Relaxed structures: Fm-3m AgCl(110) on R-3m SrUO4(11-20)

2 cells of AgCl(110) on 1 of SrUO4(11-20), with [1-12] along [1-10-1]; the film is strained by +0.4% and −2.7% in the plane and +2.1% along its normal. The learned potential PET-MAD placed the film on the substrate, for up to three pairs of terminations. DFT then relaxed up to 6 Å on each side of the interface, with the rest of the substrate held and the rest of the film rigid, and the same atoms of each slab alone.

The interface (24 Ag, 24 Cl, 40 O, 10 Sr and 10 U atoms), relaxed in r2SCAN+rVV10:
108
Lattice="6.5825 0 0 -2.3162 6.3541 0 0 0 56" pbc="T T F"
O 5.156 0.599 6.923
O 3.001 2.038 6.921
Sr -1.148 3.164 6.91
O 1.317 4.263 6.947
O -0.845 5.714 6.929
U 0.997 6.339 7.154
O 0.273 2.541 8.823
O 4.006 3.794 8.811
U 2.141 3.166 8.894
Sr -2.304 6.346 8.88
O 2.384 0.862 9.02
O 1.905 5.478 9.024
O 5.141 0.683 10.91
O 3.02 2.325 10.869
Sr -1.155 3.175 10.874
O 1.252 4.026 10.879
O -0.872 5.668 10.91
U 0.979 6.349 10.929
Sr 0 0 12.843
O 2.446 0.892 12.843
O 0.279 2.501 12.843
U 2.133 3.177 12.843
O 3.987 3.853 12.843
O 1.82 5.462 12.843
U 3.291 0 14.796
O 5.146 0.676 14.796
O 2.978 2.285 14.796
Sr -1.158 3.177 14.796
O 1.288 4.069 14.796
O -0.879 5.678 14.796
Sr 0 0 16.748
O 2.446 0.892 16.748
O 0.279 2.501 16.748
U 2.133 3.177 16.748
O 3.987 3.853 16.748
O 1.82 5.462 16.748
U 3.291 0 18.7
O 5.146 0.676 18.7
O 2.978 2.285 18.7
Sr -1.158 3.177 18.7
O 1.288 4.069 18.7
O -0.879 5.678 18.7
O 0.271 2.492 20.637
U 2.125 3.178 20.624
O 3.981 3.866 20.64
Sr 0 0.005 20.665
O 2.432 0.877 20.661
O 1.834 5.488 20.652
O 1.229 4.065 22.527
U 3.296 0.006 22.632
O 2.992 2.304 22.561
Sr 5.392 3.193 22.631
O 5.151 0.666 22.658
O -0.884 5.726 22.684
U 2.07 3.212 24.435
O 1.785 5.371 24.522
Sr -0.003 0.01 24.632
O 2.402 1.098 24.648
O 0.225 2.598 24.562
O 3.972 3.794 24.658
Ag 3.317 0.351 26.529
Ag 4.965 2.925 26.525
Cl 1.781 3.55 27.175
Cl 5.986 0.582 27.309
Cl 2.835 0.38 29.009
Cl 5.019 3.65 28.989
Ag 2.783 5.149 29.135
Ag 0.715 2.063 29.153
Ag 3.937 2.033 30.936
Ag -0.541 5.209 31.016
Cl 6.142 0.462 31.061
Cl 1.716 3.626 31.085
Cl 2.86 0.456 33.008
Ag 0.635 2.044 33.008
Cl 4.993 3.633 33.008
Ag 2.768 5.221 33.008
Cl 6.151 0.456 34.994
Ag 3.926 2.044 34.994
Cl 1.702 3.633 34.994
Ag -0.523 5.221 34.994
Cl 2.86 0.456 36.98
Ag 0.635 2.044 36.98
Cl 4.993 3.633 36.98
Ag 2.768 5.221 36.98
Cl 6.151 0.456 38.966
Ag 3.926 2.044 38.966
Cl 1.702 3.633 38.966
Ag -0.523 5.221 38.966
Cl 2.86 0.456 40.952
Ag 0.635 2.044 40.952
Cl 4.993 3.633 40.952
Ag 2.768 5.221 40.952
Cl 6.151 0.456 42.938
Ag 3.926 2.044 42.938
Cl 1.702 3.633 42.938
Ag -0.523 5.221 42.938
Ag 0.624 2.042 44.879
Ag 2.757 5.219 44.879
Cl 2.861 0.464 44.961
Cl 4.994 3.641 44.961
Cl 6.155 0.446 46.858
Cl 1.706 3.623 46.858
Ag 3.941 2.045 47.079
Ag -0.508 5.222 47.079
Ag 0.65 2.023 48.71
Ag 2.783 5.2 48.71
Cl 2.878 0.454 49.021
Cl 5.011 3.631 49.021

The strained slab of Fm-3m AgCl(110) alone (24 Ag and 24 Cl atoms), relaxed in r2SCAN+rVV10:
48
Lattice="6.5825 0 0 -2.3162 6.3541 0 0 0 35.84" pbc="T T F"
Cl -0.057 0.238 6.576
Ag -0.503 5.202 7.242
Cl 1.513 3.814 7.308
Ag 4.916 1.334 8.007
Ag 0.802 2.122 9.139
Ag 2.796 5.104 9.153
Cl 2.854 0.505 9.339
Cl 4.95 3.579 9.322
Cl 6.171 0.437 11.099
Ag 3.934 2.04 11.334
Cl 1.667 3.661 11.328
Ag -0.538 5.218 11.258
Cl 2.821 0.484 13.248
Ag 0.597 2.073 13.248
Cl 4.955 3.661 13.248
Ag 2.73 5.25 13.248
Cl 6.113 0.484 15.233
Ag 3.888 2.073 15.233
Cl 1.663 3.661 15.233
Ag -0.561 5.25 15.233
Cl 2.821 0.484 17.22
Ag 0.597 2.073 17.22
Cl 4.955 3.661 17.22
Ag 2.73 5.25 17.22
Cl 6.113 0.484 19.205
Ag 3.888 2.073 19.205
Cl 1.663 3.661 19.205
Ag -0.561 5.25 19.205
Cl 2.821 0.484 21.191
Ag 0.597 2.073 21.191
Cl 4.955 3.661 21.191
Ag 2.73 5.25 21.191
Cl 6.113 0.484 23.177
Ag 3.888 2.073 23.177
Cl 1.663 3.661 23.177
Ag -0.561 5.25 23.177
Ag 0.586 2.071 25.118
Ag 2.719 5.248 25.118
Cl 2.823 0.492 25.201
Cl 4.956 3.669 25.201
Cl 6.117 0.475 27.097
Cl 1.667 3.652 27.097
Ag 3.903 2.074 27.318
Ag -0.546 5.251 27.318
Ag 0.612 2.052 28.949
Ag 2.745 5.229 28.949
Cl 2.84 0.483 29.26
Cl 4.973 3.66 29.26
